Relaxed crystal structures

Ag2HgGeSe2S2 (C2), relaxed in r2SCAN:
{"group": "I2", "cell": {"a": 5.835, "b": 11.293, "c": 6.027, "beta": 90.78}, "sites": [["Ag", "2a", 0, 0, 0], ["Ge", "2a", 0, 0.49, 0], ["Ag", "2b", 0.5, 0.2112, 0], ["Hg", "2b", 0.5, 0.7431, 0], ["S", "4c", 0.2731, 0.1028, 0.2828], ["Se", "4c", 0.2546, 0.8714, 0.7204]]}

Ag2ZnGeSe2S2 (C2), relaxed in r2SCAN:
{"group": "I2", "cell": {"a": 5.767, "b": 10.709, "c": 5.971, "beta": 90.35}, "sites": [["Ag", "2a", 0, 0, 0], ["Ge", "2a", 0, 0.4849, 0], ["Ag", "2b", 0.5, 0.2125, 0], ["Zn", "2b", 0.5, 0.7294, 0], ["S", "4c", 0.2606, 0.1067, 0.2967], ["Se", "4c", 0.2744, 0.8599, 0.7424]]}

Cd3GeAs2S2 (I-4m2), relaxed in r2SCAN:
{"group": "I-4m2", "cell": {"a": 8.248, "c": 23.83}, "sites": [["Ge", "8i", 0.2422, 0, 0.0559], ["Cd", "8i", 0.2605, 0, 0.5682], ["Cd", "8i", 0.2442, 0, 0.8096], ["Cd", "8i", 0.2537, 0, 0.3156], ["As", "8g", 0.2468, 0.2468, 0], ["As", "4e", 0, 0, 0.1189], ["As", "4f", 0, 0.5, 0.8871], ["S", "4f", 0, 0.5, 0.1333], ["S", "4e", 0, 0, 0.6255], ["S", "8h", 0.256, 0.756, 0.25]]}

CdZn2GeAs2S2 (I-4m2), relaxed in r2SCAN:
{"group": "I-4m2", "cell": {"a": 7.981, "c": 22.478}, "sites": [["Ge", "8i", 0.243, 0, 0.0613], ["Cd", "8i", 0.2605, 0, 0.5742], ["Zn", "8i", 0.2473, 0, 0.8044], ["Zn", "8i", 0.2509, 0, 0.3098], ["As", "8g", 0.2485, 0.2485, 0], ["As", "4e", 0, 0, 0.1298], ["As", "4f", 0, 0.5, 0.8757], ["S", "4f", 0, 0.5, 0.1457], ["S", "4e", 0, 0, 0.6381], ["S", "8h", 0.2557, 0.7557, 0.25]]}

Ag2HgGeSe2S2 (P1), no spin, relaxed in r2SCAN:
{"group": "P1", "cell": {"a": 5.805, "b": 6.987, "c": 6.049, "alpha": 115.48, "beta": 90.75, "gamma": 114.57}, "sites": [["Ag", "1a", 0.05, 0, 0], ["Ag", "1a", 0.6372, 0.4039, 0.1843], ["Hg", "1a", 0.1946, 0.4932, 0.7701], ["Ge", "1a", 0.4853, 0.9748, 0.4916], ["Se", "1a", 0.101, 0.7182, 0.5597], ["Se", "1a", 0.6149, 0.7539, 0.1404], ["S", "1a", 0.3727, 0.2169, 0.4206], ["S", "1a", 0.8129, 0.1874, 0.8365]]}

Ag2CdGeSe2S2 (Fmm2), relaxed in r2SCAN:
{"group": "Fmm2", "cell": {"a": 8.021, "b": 8.246, "c": 11.93}, "sites": [["Ag", "8b", 0.25, 0.25, 0], ["Cd", "4a", 0, 0, 0.2333], ["Ge", "4a", 0, 0, 0.7346], ["Se", "8c", 0, 0.2292, 0.8548], ["S", "8d", 0.2239, 0, 0.6206]]}

Ag2HgGeSe2S2 (Pc), relaxed in r2SCAN:
{"group": "Pn", "cell": {"a": 8.148, "b": 7.121, "c": 6.824, "beta": 91.06}, "sites": [["Ag", "2a", 0.25, 0.3292, 0], ["Hg", "2a", 0.7224, 0.3059, -0.0224], ["Ag", "2a", -0.0195, 0.8288, -0.074], ["Ge", "2a", 0.4807, 0.8111, -0.0429], ["S", "2a", 0.2076, 0.34, 0.3607], ["S", "2a", 0.7529, 0.3387, 0.352], ["Se", "2a", -0.0285, 0.8806, 0.324], ["Se", "2a", 0.4915, 0.8174, 0.3043]]}

Ag2HgGeSe2S2 (P1), no spin, relaxed in r2SCAN:
{"group": "P1", "cell": {"a": 5.965, "b": 7.008, "c": 5.892, "alpha": 64.61, "beta": 90.28, "gamma": 114.92}, "sites": [["Ag", "1a", 0, 0, 0], ["Ag", "1a", 0.7274, 0.5165, 0.8537], ["Hg", "1a", 0.2433, 0.4819, 0.3251], ["Ge", "1a", 0.4752, 0.9974, 0.5413], ["Se", "1a", 0.6235, 0.7767, 0.4287], ["Se", "1a", 0.811, 0.2527, 0.657], ["S", "1a", 0.1596, 0.7604, 0.8911], ["S", "1a", 0.3508, 0.2115, 0.2087]]}

Ag2HgGeSe2S2 (P1), relaxed in r2SCAN:
{"group": "P1", "cell": {"a": 5.971, "b": 6.997, "c": 5.885, "alpha": 64.66, "beta": 90.24, "gamma": 114.95}, "sites": [["Ag", "1a", 0, 0, 0], ["Ag", "1a", 0.7316, 0.5221, 0.8586], ["Hg", "1a", 0.2459, 0.4811, 0.3315], ["Ge", "1a", 0.4779, 0.9994, 0.5431], ["Se", "1a", 0.6272, 0.7786, 0.4313], ["Se", "1a", 0.8122, 0.2559, 0.6594], ["S", "1a", 0.1641, 0.7614, 0.8948], ["S", "1a", 0.3525, 0.2122, 0.2106]]}

Ag2HgGeSe2S2 (P21), no spin, relaxed in r2SCAN:
{"group": "P2_1", "cell": {"a": 5.903, "b": 11.271, "c": 5.962, "beta": 89.88}, "sites": [["Ag", "2a", 0.7933, 0, 0.7691], ["Ag", "2a", 0.2046, 0.2433, 0.758], ["Hg", "2a", 0.7256, 0.2564, 0.271], ["Ge", "2a", 0.2439, 0.0009, 0.2582], ["S", "2a", 0.02, 0.1186, 0.0535], ["S", "2a", 0.0205, 0.8859, 0.4741], ["Se", "2a", 0.4755, 0.1109, 0.5098], ["Se", "2a", 0.4877, 0.8823, 0.0322]]}

Ag2HgGeSe2S2 (P1), relaxed in r2SCAN:
{"group": "P1", "cell": {"a": 5.89, "b": 11.232, "c": 5.956, "alpha": 89.94, "beta": 90.21, "gamma": 89.6}, "sites": [["Ag", "1a", 0.045, 0, 0.01], ["Ag", "1a", 0.478, 0.4849, 0.5194], ["Ag", "1a", 0.3768, 0.2203, 0.0126], ["Ag", "1a", -0.0517, 0.747, 0.5476], ["Ge", "1a", -0.0358, 0.49, 0.0054], ["Ge", "1a", 0.4631, -0.0106, 0.5219], ["Hg", "1a", 0.4778, 0.7366, 0.0316], ["Hg", "1a", -0.0874, 0.2551, 0.5416], ["S", "1a", 0.2232, 0.1092, 0.336], ["S", "1a", 0.2542, 0.8676, 0.7364], ["Se", "1a", 0.6876, 0.1011, 0.7809], ["Se", "1a", 0.7135, 0.8852, 0.279], ["S", "1a", 0.737, 0.6021, 0.7856], ["S", "1a", 0.1887, 0.379, 0.7827], ["Se", "1a", 0.1811, 0.6081, 0.2551], ["Se", "1a", 0.7133, 0.3637, 0.2087]]}

Ag4Hg2Ge2Se3S5 (P1), no spin, relaxed in r2SCAN:
{"group": "P1", "cell": {"a": 5.843, "b": 11.167, "c": 5.95, "alpha": 89.95, "beta": 90.39, "gamma": 90}, "sites": [["Ag", "1a", 0.7933, 0, 0.7691], ["Ag", "1a", 0.2163, 0.5049, 0.2699], ["Ag", "1a", 0.2965, 0.2381, 0.7684], ["Ag", "1a", 0.8765, 0.7297, 0.2696], ["Hg", "1a", 0.7899, 0.2453, 0.2616], ["Hg", "1a", 0.3444, 0.7627, 0.7409], ["Ge", "1a", 0.2913, 0.0007, 0.2752], ["Ge", "1a", 0.7981, 0.4947, 0.7602], ["S", "1a", 0.072, 0.1119, 0.0465], ["S", "1a", 1.0342, 0.6169, 0.9481], ["S", "1a", 0.0676, 0.889, 0.4983], ["S", "1a", 1.0177, 0.3728, 0.5525], ["S", "1a", 0.5185, 0.112, 0.4973], ["Se", "1a", 0.5703, 0.6075, 0.5015], ["Se", "1a", 0.5446, 0.8761, 0.0682], ["Se", "1a", 0.5495, 0.3884, 1.0029]]}

Ag2HgGeSe2S2 (Pc), no spin, relaxed in r2SCAN:
{"group": "Pn", "cell": {"a": 8.282, "b": 7.073, "c": 6.781, "beta": 89.79}, "sites": [["Ag", "2a", 0.24, 0.2997, 0.98], ["Hg", "2a", 0.7272, 0.3115, 0.9834], ["Ag", "2a", 0.9939, 0.8703, 0.9865], ["Ge", "2a", 0.4882, 0.8236, 0.9809], ["Se", "2a", 0.2282, 0.3237, 0.3667], ["Se", "2a", 0.7506, 0.333, 0.373], ["S", "2a", 0.9853, 0.8811, 0.3611], ["S", "2a", 0.4864, 0.8141, 0.3105]]}
